Relaxed crystal structures

MnSc2O4 (Cmcm), relaxed in r2SCAN+U:
{"group": "Cmcm", "cell": {"a": 3.04, "b": 10.061, "c": 10.287}, "sites": [["Mn", "4c", 0, 0.386, 0.25], ["Sc", "8f", 0, 0.132, 0.075], ["O", "4c", 0, 0.0334, 0.25], ["O", "8f", 0, 0.2325, 0.6134], ["O", "4b", 0, 0.5, 0]]}

MnHfO3 (Pba2), relaxed in r2SCAN+U:
{"group": "Pba2", "cell": {"a": 9.994, "b": 10.018, "c": 9.918}, "sites": [["Hf", "4c", 0.2501, -0.0004, 0.25], ["Hf", "4c", 0.9676, 0.2498, 0.7503], ["Hf", "4c", 0.7463, 0.7152, 0.5002], ["Hf", "2a", 0, 0, 0.9635], ["Hf", "2b", 0, 0.5, 0.0378], ["Mn", "4c", 0.753, 0.4992, 0.7514], ["Mn", "4c", 0.467, 0.7472, 0.2509], ["Mn", "4c", 0.2503, 0.2196, 0.0005], ["Mn", "2a", 0, 0, 0.4688], ["Mn", "2b", 0, 0.5, 0.5307], ["O", "4c", 0.3797, 0.9066, 0.3844], ["O", "4c", 0.9073, 0.3982, 0.8818], ["O", "4c", 0.6047, 0.6072, 0.6192], ["O", "4c", 0.1098, 0.0818, 0.1191], ["O", "4c", 0.3845, 0.1303, 0.1621], ["O", "4c", 0.8766, 0.6575, 0.6516], ["O", "4c", 0.6148, 0.3594, 0.8461], ["O", "4c", 0.123, 0.8591, 0.3462], ["O", "4c", 0.1713, 0.1322, 0.3905], ["O", "4c", 0.6431, 0.6301, 0.8923], ["O", "4c", 0.8468, 0.3643, 0.6115], ["O", "4c", 0.3465, 0.8761, 0.1048]]}
